Relaxed structures from a DFT study of Zn on B's site at the intrinsic stacking fault on (111) in BN (F-43m)

They can include metastable forms and reference structures, such as a clean host or a free molecule. Learned potentials proposed many of the starting structures, and made any amorphous part.

A guest at one site (B131N132Zn, charge -1), relaxed in r2SCAN:
264
Lattice="7.6573 -4.4209 0 0 8.8419 0 0 0 22.9619" pbc="T T T"
N 3.829 -2.211 1.536
N 6.381 -2.21 1.536
N 0.002 0.001 1.533
N 2.553 0 1.537
N 5.103 0.001 1.533
N 1.277 2.21 1.537
N 3.829 2.21 1.537
N 6.382 2.211 1.536
N 0 4.421 1.536
N 2.553 4.419 1.533
N 5.106 4.421 1.536
N 1.277 6.63 1.536
B 5.105 -2.948 2.062
B 1.277 -0.737 2.062
B 3.828 -0.737 2.062
B 6.377 -0.735 2.058
B 0.001 1.474 2.062
B 2.553 1.473 2.065
B 5.105 1.474 2.062
B 1.277 3.683 2.062
B 3.829 3.683 2.062
B 6.385 3.686 2.059
B 0 5.894 2.062
B 2.553 5.89 2.058
N 5.105 -2.948 3.616
N 1.278 -0.738 3.613
N 3.827 -0.738 3.613
N 6.373 -0.732 3.606
N 0 1.475 3.613
N 2.553 1.473 3.62
N 5.106 1.475 3.613
N 1.275 3.683 3.613
N 3.831 3.683 3.613
N 6.39 3.689 3.606
N 0 5.894 3.616
N 2.553 5.885 3.606
B 6.385 -3.681 4.14
B 5.1 -1.472 4.14
B 7.645 -1.466 4.13
B 1.277 0.737 4.149
B 3.828 0.737 4.149
B 6.377 0.74 4.14
B 2.553 2.946 4.149
B 5.118 2.955 4.13
B 1.275 5.152 4.14
B 3.83 5.152 4.14
B 0.005 7.37 4.14
B 2.553 7.353 4.13
N 6.386 -3.677 5.695
N 5.096 -1.473 5.695
N 7.629 -1.457 5.662
N 1.274 0.735 5.701
N 3.831 0.735 5.701
N 6.376 0.744 5.695
N 2.553 2.95 5.701
N 5.134 2.964 5.662
N 1.272 5.149 5.695
N 3.833 5.149 5.695
N 2.553 7.335 5.662
N 0.009 7.368 5.695
B 6.369 -2.201 6.219
B 0.008 0.004 6.227
B 2.553 -0.048 6.216
B 5.097 0.004 6.227
B 7.643 0.006 6.219
B 1.235 2.234 6.216
B 3.87 2.234 6.216
B 6.394 2.22 6.219
B 2.553 4.412 6.227
B 5.12 4.427 6.219
B 1.278 6.615 6.219
B 3.827 6.615 6.219
N 2.553 -0.233 7.704
N 1.075 2.327 7.704
N 4.031 2.327 7.704
N 6.339 -2.198 7.786
N 0.011 0.006 7.783
N 5.095 0.006 7.783
N 7.626 0.03 7.786
N 6.424 2.223 7.786
N 2.553 4.409 7.783
N 5.137 4.451 7.786
N 1.266 6.588 7.786
N 3.839 6.588 7.786
B 5.105 -2.947 8.304
B 7.625 -2.916 8.29
B 3.818 -0.781 8.29
B 6.362 -0.726 8.306
Zn 2.553 1.474 8.316
B 5.138 1.505 8.29
B 1.233 3.696 8.29
B 3.872 3.696 8.29
B 6.401 3.695 8.306
B 0 5.894 8.304
B 2.553 5.872 8.306
B 1.287 8.061 8.29
N 5.105 -2.948 9.882
N 1.283 -0.74 9.884
N 3.823 -0.74 9.884
N 6.374 -0.733 9.88
N 0.001 1.48 9.884
N 5.105 1.48 9.884
N 1.271 3.68 9.884
N 3.835 3.68 9.884
N 6.388 3.688 9.88
N 0 5.894 9.882
N 2.553 5.886 9.88
N 2.553 1.473 10.129
B 6.386 -3.68 10.401
B 5.099 -1.473 10.401
B 7.656 -1.473 10.402
B 6.377 0.741 10.401
B 5.106 2.948 10.402
B 1.275 5.151 10.401
B 3.831 5.152 10.401
B 0.006 7.369 10.401
B 2.553 7.367 10.402
B 1.282 0.74 10.452
B 3.823 0.74 10.452
B 2.553 2.941 10.452
N 2.553 -1.472 11.995
N 5.107 -1.476 11.991
N 1.256 0.725 12.034
N 3.849 0.725 12.034
N 6.384 0.736 11.991
N 0.002 2.946 11.995
N 5.104 2.946 11.995
N 7.656 2.945 11.991
N 2.553 2.97 12.034
N 1.276 5.16 11.991
N 3.83 5.16 11.991
N 6.379 5.157 11.991
B 7.652 -2.95 12.526
B 5.105 -2.948 12.51
B 3.834 -0.74 12.526
B 6.383 -0.738 12.511
B 2.553 1.473 12.534
B 5.111 1.47 12.526
B 1.276 3.69 12.526
B 3.829 3.69 12.526
B 6.379 3.683 12.511
B 0 5.894 12.51
B 2.553 5.897 12.511
B 1.271 8.101 12.526
N 5.105 -2.948 14.097
N 7.653 -2.945 14.106
N 3.829 -0.742 14.106
N 6.38 -0.736 14.098
N 2.553 1.473 14.11
N 5.109 1.476 14.106
N 1.273 3.686 14.106
N 3.833 3.686 14.106
N 6.383 3.685 14.098
N 0 5.894 14.097
N 2.553 5.893 14.098
N 1.276 8.1 14.106
B 6.38 -3.684 14.617
B 5.105 -1.475 14.617
B 7.655 -1.472 14.619
B 1.275 0.736 14.621
B 3.831 0.736 14.621
B 6.383 0.737 14.617
B 2.553 2.949 14.621
B 5.108 2.949 14.619
B 1.276 5.158 14.617
B 3.83 5.158 14.617
B 0 7.367 14.617
B 2.553 7.365 14.619
N 5.106 -1.475 16.184
N 1.276 0.736 16.186
N 3.83 0.736 16.186
N 6.382 0.736 16.184
N -0.001 2.948 16.185
N 2.553 2.948 16.186
N 5.106 2.948 16.185
N 1.276 5.159 16.184
N 3.829 5.159 16.184
N 6.38 5.157 16.184
N -0.001 7.367 16.184
N 2.553 7.367 16.185
B 3.829 -2.211 16.7
B 6.381 -2.211 16.7
B 2.553 -0.001 16.7
B 5.106 -0.001 16.7
B 1.276 2.21 16.7
B 3.829 2.21 16.7
B 6.382 2.21 16.7
B 0 4.421 16.7
B 2.553 4.422 16.7
B 5.105 4.421 16.7
B 1.276 6.631 16.7
B -0.001 8.841 16.7
N 3.829 -2.211 18.264
N 6.381 -2.211 18.264
N 0 -0.001 18.264
N 2.553 0 18.264
N 5.106 -0.001 18.264
N 1.276 2.21 18.264
N 3.829 2.21 18.264
N 6.381 2.21 18.264
N 0 4.421 18.264
N 2.553 4.421 18.264
N 5.105 4.421 18.264
N 1.276 6.631 18.264
B 5.105 -2.948 18.782
B 1.276 -0.737 18.782
B 3.829 -0.737 18.782
B 6.382 -0.737 18.782
B 0 1.473 18.782
B 2.553 1.473 18.782
B 5.105 1.473 18.782
B 1.276 3.684 18.782
B 3.829 3.684 18.782
B 6.381 3.684 18.782
B 0 5.894 18.782
B 2.553 5.895 18.782
N 5.105 -2.948 20.343
N 1.276 -0.737 20.343
N 3.829 -0.737 20.343
N 6.381 -0.737 20.343
N 0 1.473 20.343
N 2.553 1.473 20.342
N 5.105 1.473 20.343
N 1.277 3.684 20.343
N 3.829 3.684 20.343
N 6.381 3.684 20.343
N 0 5.894 20.343
N 2.553 5.894 20.343
B 6.381 -3.684 20.863
B 2.553 -1.474 20.863
B 5.105 -1.474 20.863
B 1.277 0.737 20.863
B 3.829 0.737 20.863
B 6.381 0.737 20.863
B 0 2.947 20.863
B 2.553 2.947 20.863
B 5.105 2.947 20.863
B 1.276 5.158 20.863
B 3.829 5.158 20.863
B 0 7.368 20.863
N 6.381 -3.684 22.42
N 2.553 -1.474 22.421
N 5.105 -1.474 22.42
N 1.277 0.737 22.42
N 3.828 0.737 22.42
N 6.381 0.737 22.42
N 0 2.947 22.421
N 2.553 2.947 22.42
N 5.105 2.947 22.421
N 1.276 5.157 22.42
N 3.829 5.157 22.42
N 0 7.368 22.42
B 3.829 -2.211 22.944
B 6.381 -2.211 22.944
B 0.001 0 22.943
B 2.553 0 22.944
B 5.104 0 22.943
B 1.277 2.21 22.944
B 3.829 2.21 22.944
B 6.382 2.21 22.944
B 0 4.421 22.944
B 2.553 4.42 22.943
B 5.105 4.421 22.944
B 1.276 6.631 22.944

A guest at one site (B131N132Zn, charge -1), relaxed in r2SCAN:
264
Lattice="7.6573 -4.4209 0 0 8.8419 0 0 0 22.9619" pbc="T T T"
N 6.339 -2.199 1.534
N 2.553 -0.232 1.451
N 0.011 0.006 1.53
N 5.095 0.006 1.53
N 7.626 0.03 1.534
N 6.424 2.222 1.534
N 1.076 2.326 1.451
N 4.03 2.326 1.451
N 2.553 4.409 1.53
N 5.137 4.451 1.534
N 1.266 6.588 1.534
N 3.839 6.588 1.534
B 7.625 -2.917 2.038
B 3.818 -0.781 2.038
B 5.137 1.504 2.038
B 1.234 3.696 2.038
B 3.872 3.696 2.038
B 1.287 8.061 2.038
B 5.105 -2.948 2.052
B 6.362 -0.726 2.053
Zn 2.553 1.473 2.07
B 6.401 3.695 2.053
B 0 5.894 2.052
B 2.553 5.872 2.053
N 5.105 -2.948 3.631
N 1.282 -0.74 3.631
N 3.823 -0.74 3.631
N 6.375 -0.733 3.628
N 0 1.48 3.631
N 5.105 1.48 3.631
N 1.271 3.68 3.631
N 3.834 3.68 3.631
N 6.388 3.688 3.628
N 0 5.894 3.631
N 2.553 5.887 3.628
N 2.553 1.473 3.885
B 6.386 -3.681 4.145
B 5.1 -1.472 4.145
B 6.377 0.74 4.145
B -0.001 2.947 4.144
B 5.106 2.947 4.144
B 1.275 5.152 4.145
B 3.83 5.152 4.145
B 0.006 7.37 4.145
B 2.553 7.367 4.144
B 1.282 0.739 4.197
B 3.824 0.739 4.197
B 2.553 2.941 4.197
N 5.107 -1.475 5.723
N 6.383 0.735 5.723
N -0.001 2.947 5.724
N 5.106 2.947 5.724
N 7.656 2.946 5.723
N 1.276 5.159 5.723
N 3.829 5.159 5.723
N 6.38 5.156 5.723
N 2.553 7.367 5.724
N 1.255 0.724 5.766
N 3.851 0.724 5.766
N 2.553 2.972 5.766
B 3.83 -2.21 6.235
B 6.381 -2.212 6.235
B 6.381 2.209 6.235
B 0.001 4.421 6.235
B 5.104 4.421 6.235
B 1.276 6.632 6.235
B 2.553 -0.004 6.253
B 5.112 -0.004 6.254
B 1.273 2.212 6.253
B 3.832 2.212 6.253
B 2.553 4.429 6.254
B 7.651 4.416 6.254
N 3.83 -2.21 7.81
N 6.382 -2.212 7.81
N 2.553 -0.003 7.82
N 5.112 -0.005 7.821
N 1.274 2.211 7.82
N 3.831 2.211 7.82
N 6.381 2.209 7.81
N 0.001 4.421 7.81
N 2.553 4.429 7.821
N 5.104 4.421 7.81
N 7.65 4.416 7.821
N 1.276 6.632 7.81
B 5.105 -2.948 8.323
B 7.655 -2.949 8.329
B 3.831 -0.739 8.329
B 6.384 -0.739 8.328
B 2.553 1.473 8.33
B 5.107 1.472 8.329
B 1.276 3.686 8.329
B 3.829 3.686 8.329
B 6.378 3.682 8.328
B 0 5.894 8.323
B 2.553 5.898 8.328
B 1.274 8.103 8.329
N 5.105 -2.948 9.892
N 7.656 -2.948 9.895
N 3.83 -0.738 9.895
N 6.384 -0.739 9.895
N 2.553 1.473 9.895
N 5.106 1.473 9.895
N 1.276 3.685 9.895
N 3.829 3.685 9.895
N 6.379 3.682 9.895
N 0 5.894 9.892
N 2.553 5.897 9.895
N 1.276 8.104 9.895
B 2.553 -1.474 10.416
B 5.106 -1.475 10.414
B 1.276 0.736 10.415
B 3.83 0.736 10.415
B 6.382 0.736 10.414
B 0.001 2.947 10.416
B 2.553 2.948 10.415
B 5.105 2.947 10.416
B 1.276 5.158 10.414
B 3.829 5.158 10.414
B 6.38 5.157 10.414
B -0.001 7.367 10.414
N 6.381 -3.685 11.99
N 2.553 -1.474 11.991
N 5.105 -1.474 11.99
N 1.276 0.736 11.991
N 3.829 0.736 11.991
N 6.382 0.736 11.99
N 0.001 2.947 11.991
N 2.553 2.947 11.991
N 5.105 2.947 11.991
N 1.276 5.158 11.99
N 3.829 5.158 11.99
N 0 7.368 11.99
B 5.105 -2.948 12.516
B 1.276 -0.737 12.516
B 3.829 -0.737 12.516
B 6.382 -0.737 12.516
B 0 1.473 12.516
B 2.553 1.473 12.516
B 5.105 1.473 12.516
B 1.277 3.684 12.516
B 3.829 3.684 12.516
B 6.381 3.684 12.516
B 0 5.894 12.516
B 2.553 5.894 12.516
N 5.105 -2.948 14.088
N 1.276 -0.737 14.088
N 3.829 -0.737 14.088
N 6.381 -0.737 14.088
N 0 1.473 14.088
N 2.553 1.473 14.088
N 5.105 1.473 14.088
N 1.277 3.684 14.088
N 3.829 3.684 14.088
N 6.381 3.684 14.088
N 0 5.894 14.088
N 2.553 5.894 14.088
B 6.381 -3.685 14.612
B 2.553 -1.474 14.612
B 5.105 -1.474 14.612
B 1.277 0.736 14.612
B 3.829 0.736 14.612
B 6.381 0.736 14.612
B 0 2.947 14.612
B 2.553 2.947 14.612
B 5.105 2.947 14.612
B 1.276 5.157 14.612
B 3.829 5.157 14.612
B 0 7.368 14.612
N 6.381 -3.684 16.168
N 2.553 -1.474 16.168
N 5.105 -1.474 16.168
N 1.277 0.737 16.167
N 3.828 0.737 16.167
N 6.381 0.737 16.168
N 0 2.947 16.168
N 2.553 2.946 16.167
N 5.105 2.947 16.168
N 1.276 5.157 16.168
N 3.829 5.157 16.168
N 0 7.368 16.168
B 3.829 -2.211 16.691
B 6.381 -2.211 16.691
B 0.001 0 16.69
B 2.553 0 16.692
B 5.104 0 16.69
B 1.277 2.21 16.692
B 3.829 2.21 16.692
B 6.382 2.21 16.691
B 0 4.421 16.691
B 2.553 4.42 16.69
B 5.105 4.421 16.691
B 1.276 6.631 16.691
N 6.381 -2.211 18.245
N 0.002 0.001 18.243
N 2.553 0 18.246
N 5.103 0.001 18.243
N 1.277 2.21 18.246
N 3.828 2.21 18.246
N 6.382 2.21 18.245
N 0 4.421 18.245
N 2.553 4.418 18.243
N 5.106 4.421 18.245
N 1.277 6.63 18.245
N 3.829 6.63 18.245
B 5.105 -2.948 18.771
B 1.277 -0.737 18.771
B 3.828 -0.737 18.771
B 6.377 -0.735 18.768
B 0.001 1.473 18.771
B 2.553 1.473 18.775
B 5.104 1.473 18.771
B 1.277 3.683 18.771
B 3.829 3.683 18.771
B 6.385 3.686 18.768
B 0 5.894 18.771
B 2.553 5.89 18.768
N 5.105 -2.948 20.325
N 1.278 -0.739 20.322
N 3.827 -0.739 20.322
N 6.373 -0.733 20.316
N 0 1.475 20.322
N 2.553 1.473 20.329
N 5.105 1.475 20.322
N 1.275 3.683 20.322
N 3.831 3.683 20.322
N 6.39 3.688 20.316
N 0 5.894 20.325
N 2.553 5.885 20.316
B 6.385 -3.681 20.85
B 5.1 -1.472 20.85
B 7.645 -1.467 20.84
B 6.377 0.74 20.85
B 5.118 2.954 20.84
B 1.275 5.152 20.85
B 3.83 5.152 20.85
B 0.005 7.369 20.85
B 2.553 7.353 20.84
B 1.277 0.737 20.858
B 3.828 0.737 20.858
B 2.553 2.946 20.858
N 6.386 -3.677 22.404
N 5.096 -1.474 22.404
N 7.629 -1.458 22.372
N 1.274 0.735 22.41
N 3.831 0.735 22.41
N 6.376 0.744 22.404
N 2.553 2.95 22.41
N 5.134 2.963 22.372
N 1.272 5.149 22.404
N 3.833 5.149 22.404
N 2.553 7.335 22.372
N 0.009 7.368 22.404
B 6.369 -2.202 22.928
B 0.008 0.004 22.936
B 2.553 -0.047 22.926
B 5.097 0.004 22.936
B 7.643 0.006 22.928
B 1.236 2.234 22.926
B 3.87 2.233 22.926
B 6.394 2.219 22.928
B 2.553 4.412 22.936
B 5.12 4.427 22.928
B 1.278 6.615 22.928
B 3.827 6.615 22.928

A guest at one site (B131N132Zn, charge -1), relaxed in r2SCAN:
264
Lattice="7.6573 -4.4209 0 0 8.8419 0 0 0 22.9619" pbc="T T T"
N 3.823 -2.207 1.544
N 6.376 -2.214 1.547
N 2.553 0.007 1.547
N 5.105 0 1.547
N 1.282 2.207 1.547
N 3.836 2.214 1.544
N 6.387 2.207 1.547
N 0.001 4.413 1.544
N 2.553 4.421 1.547
N 5.106 4.427 1.547
N 1.271 6.628 1.547
N 0.001 0 1.801
B 5.104 -2.947 2.06
B 1.272 -0.734 2.113
B 3.825 -0.733 2.061
B 6.381 -0.742 2.061
B 0.001 1.468 2.113
B 2.554 1.474 2.06
B 5.111 1.476 2.061
B 1.278 3.678 2.061
B 3.834 3.688 2.061
B 6.387 3.687 2.113
B 0.001 5.894 2.06
B 2.548 5.897 2.061
N 5.104 -2.947 3.64
N 3.831 -0.738 3.639
N 6.382 -0.735 3.639
N 2.554 1.474 3.64
N 5.104 1.473 3.639
N 1.277 3.686 3.639
N 3.828 3.683 3.639
N 0.001 5.894 3.64
N 2.555 5.894 3.639
N 1.298 -0.749 3.681
N 0.001 1.499 3.681
N 6.36 3.672 3.681
B 6.379 -3.682 4.169
B 2.56 -1.478 4.17
B 5.106 -1.473 4.151
B 1.28 0.739 4.169
B 3.829 0.736 4.151
B 6.381 0.737 4.151
B 2.552 2.948 4.151
B 5.098 2.943 4.17
B 0.001 2.955 4.17
B 1.278 5.158 4.151
B 3.829 5.157 4.151
B 0.001 7.365 4.169
N 6.379 -3.683 5.736
N 2.56 -1.478 5.737
N 5.107 -1.473 5.726
N 1.279 0.738 5.736
N 3.829 0.736 5.726
N 6.381 0.738 5.726
N 2.552 2.947 5.726
N 5.098 2.943 5.737
N 0.001 2.956 5.737
N 1.277 5.159 5.726
N 3.83 5.157 5.726
N 0.001 7.365 5.736
B 3.832 -2.212 6.244
B 6.382 -2.208 6.245
B 0.001 0 6.246
B 2.555 -0.001 6.245
B 5.105 0 6.239
B 1.277 2.213 6.245
B 3.826 2.209 6.244
B 6.379 2.209 6.245
B 0.001 4.424 6.244
B 2.553 4.421 6.239
B 5.103 4.42 6.245
B 1.279 6.63 6.245
N 3.831 -2.212 7.812
N 6.381 -2.209 7.812
N 0.001 0 7.812
N 2.554 0 7.812
N 5.105 0 7.809
N 1.277 2.212 7.812
N 3.827 2.209 7.812
N 6.381 2.21 7.812
N 0.001 4.424 7.812
N 2.553 4.421 7.809
N 5.104 4.421 7.812
N 1.278 6.631 7.812
B 5.106 -2.947 8.327
B 1.277 -0.737 8.327
B 3.83 -0.737 8.326
B 6.382 -0.736 8.326
B 0.001 1.474 8.327
B 2.553 1.473 8.327
B 5.104 1.473 8.326
B 1.277 3.685 8.326
B 3.828 3.684 8.326
B 6.381 3.684 8.327
B 0.001 5.895 8.327
B 2.554 5.894 8.326
N 5.106 -2.947 9.89
N 1.277 -0.737 9.89
N 3.83 -0.737 9.89
N 6.382 -0.736 9.89
N 0.001 1.474 9.89
N 2.553 1.474 9.89
N 5.105 1.473 9.89
N 1.277 3.685 9.89
N 3.829 3.684 9.89
N 6.381 3.684 9.89
N 0.001 5.895 9.89
N 2.553 5.894 9.89
B 6.382 -3.684 10.413
B 2.553 -1.474 10.412
B 5.106 -1.474 10.413
B 1.277 0.737 10.413
B 3.829 0.737 10.413
B 6.382 0.737 10.413
B 0.001 2.948 10.412
B 2.553 2.947 10.413
B 5.105 2.947 10.412
B 1.277 5.158 10.413
B 3.829 5.158 10.413
B 0.001 7.368 10.413
N 6.382 -3.684 11.985
N 2.553 -1.474 11.985
N 5.105 -1.474 11.985
N 1.277 0.737 11.985
N 3.829 0.737 11.985
N 6.382 0.737 11.985
N 0.001 2.947 11.985
N 2.553 2.947 11.985
N 5.105 2.947 11.985
N 1.277 5.158 11.985
N 3.829 5.158 11.985
N 0.001 7.368 11.985
B 5.105 -2.947 12.514
B 1.277 -0.737 12.513
B 3.829 -0.737 12.513
B 6.382 -0.737 12.513
B 0.001 1.474 12.513
B 2.553 1.474 12.514
B 5.105 1.474 12.513
B 1.277 3.684 12.513
B 3.829 3.684 12.513
B 6.382 3.684 12.513
B 0.001 5.895 12.514
B 2.553 5.895 12.513
N 5.105 -2.947 14.082
N 1.276 -0.737 14.081
N 3.829 -0.737 14.082
N 6.382 -0.737 14.082
N 0.001 1.473 14.081
N 2.553 1.474 14.082
N 5.106 1.474 14.082
N 1.277 3.684 14.082
N 3.829 3.684 14.082
N 6.382 3.684 14.081
N 0.001 5.895 14.082
N 2.553 5.895 14.082
B 6.382 -3.684 14.609
B 2.552 -1.473 14.607
B 5.105 -1.473 14.608
B 1.276 0.737 14.609
B 3.829 0.737 14.608
B 6.381 0.737 14.608
B 0.001 2.946 14.607
B 2.553 2.948 14.608
B 5.106 2.948 14.607
B 1.277 5.158 14.608
B 3.829 5.158 14.608
B 0.001 7.369 14.609
N 6.382 -3.684 16.162
N 2.551 -1.473 16.159
N 5.105 -1.473 16.161
N 1.276 0.737 16.162
N 3.83 0.737 16.161
N 6.382 0.736 16.161
N 0.001 2.945 16.159
N 2.554 2.948 16.161
N 5.107 2.948 16.159
N 1.277 5.157 16.161
N 3.829 5.158 16.161
N 0.001 7.369 16.162
B 3.825 -2.208 16.684
B 6.382 -2.211 16.687
B 0.001 0 16.691
B 2.552 0 16.687
B 5.105 0 16.687
B 1.277 2.21 16.687
B 3.833 2.213 16.684
B 6.382 2.211 16.687
B 0.001 4.416 16.684
B 2.553 4.421 16.687
B 5.106 4.421 16.687
B 1.276 6.632 16.687
N 3.821 -2.206 18.232
N 6.38 -2.211 18.238
N 0.001 0 18.245
N 2.553 0.002 18.238
N 5.105 0 18.241
N 1.279 2.21 18.238
N 3.837 2.215 18.232
N 6.383 2.209 18.238
N 0.001 4.412 18.232
N 2.553 4.421 18.241
N 5.105 4.423 18.238
N 1.275 6.63 18.238
B 5.093 -2.94 18.756
B 1.276 -0.736 18.774
B 3.825 -0.733 18.766
B 6.381 -0.742 18.766
B 0.001 1.473 18.774
B 2.566 1.481 18.756
B 5.111 1.475 18.766
B 1.278 3.679 18.766
B 3.833 3.688 18.766
B 6.382 3.685 18.774
B 0.001 5.88 18.756
B 2.548 5.896 18.766
N 5.077 -2.931 20.288
N 1.279 -0.738 20.326
N 3.824 -0.729 20.32
N 6.377 -0.745 20.32
N 0.001 1.477 20.326
N 2.582 1.49 20.288
N 5.114 1.474 20.32
N 1.281 3.676 20.32
N 3.834 3.692 20.32
N 6.379 3.683 20.326
N 0.001 5.862 20.288
N 2.544 5.895 20.32
B 6.341 -3.661 20.842
B 5.091 -1.467 20.844
B 3.842 0.746 20.844
B 6.383 0.721 20.844
B 1.317 0.76 20.842
B 2.567 2.954 20.844
B 1.275 5.142 20.844
B 3.816 5.167 20.844
B 0.001 7.321 20.842
B 2.545 -1.469 20.852
B 0.001 2.938 20.852
B 5.113 2.952 20.852
N 6.181 -3.568 22.329
N 1.478 0.853 22.329
N 0.001 7.136 22.329
N 2.543 -1.468 22.408
N 5.074 -1.443 22.411
N 3.871 0.749 22.411
N 6.371 0.694 22.411
N 0.001 2.935 22.408
N 2.585 2.978 22.411
N 5.116 2.953 22.408
N 1.287 5.115 22.411
N 3.787 5.17 22.411
B 3.81 -2.199 22.931
B 6.339 -2.198 22.916
Zn 0.001 0 22.948
B 2.585 0.031 22.916
B 5.105 0 22.929
B 1.32 2.223 22.916
B 3.849 2.222 22.931
B 6.392 2.167 22.916
B 0.001 4.399 22.931
B 2.553 4.421 22.929
B 5.073 4.452 22.916
B 1.266 6.588 22.916
